Relaxed crystal structures

TeI (P-1), relaxed in r2SCAN+D4:
{"group": "P-1", "cell": {"a": 8.176, "b": 8.267, "c": 10.051, "alpha": 89.77, "beta": 103.37, "gamma": 104.44}, "sites": [["Te", "2i", 0.0019, 0.4832, 0.199], ["Te", "2i", 0.0041, 0.0086, 0.1954], ["Te", "2i", 0.2618, 0.8134, 0.8134], ["Te", "2i", 0.2669, 0.3163, 0.2872], ["I", "2i", 0.2906, 0.8188, 0.5448], ["I", "2i", 0.2894, 0.3196, 0.5655], ["I", "2i", 0.2948, 0.3115, 0.9277], ["I", "2i", 0.2963, 0.8368, 0.1769]]}

TeICl (P21/m), relaxed in r2SCAN+D4:
{"group": "P2_1/m", "cell": {"a": 5.831, "b": 4.22, "c": 8.535, "beta": 108.42}, "sites": [["Te", "2e", 0.8718, 0.25, 0.0683], ["I", "2e", 0.2019, 0.25, 0.3749], ["Cl", "2e", 0.3997, 0.25, 0.8035]]}

TeIBr (P21/m), relaxed in r2SCAN+D4:
{"group": "P2_1/m", "cell": {"a": 6.127, "b": 4.242, "c": 8.608, "beta": 108.18}, "sites": [["Te", "2e", 0.8765, 0.25, 0.0672], ["I", "2e", 0.1889, 0.25, 0.373], ["Br", "2e", 0.3969, 0.25, 0.794]]}

TeIBr (P21), relaxed in r2SCAN+D4:
{"group": "P2_1", "cell": {"a": 6.273, "b": 4.26, "c": 8.482, "beta": 107.4}, "sites": [["Te", "2a", 0.8756, 0.25, 0.067], ["I", "2a", 0.1809, 0.3062, 0.3707], ["Br", "2a", 0.387, 0.3391, 0.7904]]}

TeI2Br (P-421m), relaxed in r2SCAN+D4:
{"group": "P-42_1m", "cell": {"a": 9.802, "c": 7.228}, "sites": [["Te", "4e", 0.1044, 0.6044, 0.0824], ["Br", "4e", 0.3648, 0.8648, 0.1612], ["I", "8f", 0.2903, 0.4893, 0.3242]]}

Te2I (Pbam), relaxed in r2SCAN+D4:
{"group": "Pbam", "cell": {"a": 9.477, "b": 4.819, "c": 9.113}, "sites": [["Te", "8i", 0.1224, 0.6834, 0.3471], ["I", "4g", 0.1254, 0.2388, 0]]}

TeI2Br (C2/m), relaxed in r2SCAN+D4:
{"group": "C2/m", "cell": {"a": 8.976, "b": 8.912, "c": 8.692, "beta": 87.11}, "sites": [["Te", "4i", 0.1046, 0, 0.1194], ["Br", "4i", 0.299, 0, 0.4135], ["I", "8j", 0.96, 0.2423, 0.2596]]}

TeI (C2/m), relaxed in r2SCAN+D4:
{"group": "C2/m", "cell": {"a": 8.337, "b": 8.731, "c": 5.986, "beta": 123.87}, "sites": [["Te", "4i", 0.1954, 0, 0.1242], ["I", "4f", 0.25, 0.25, 0.5]]}
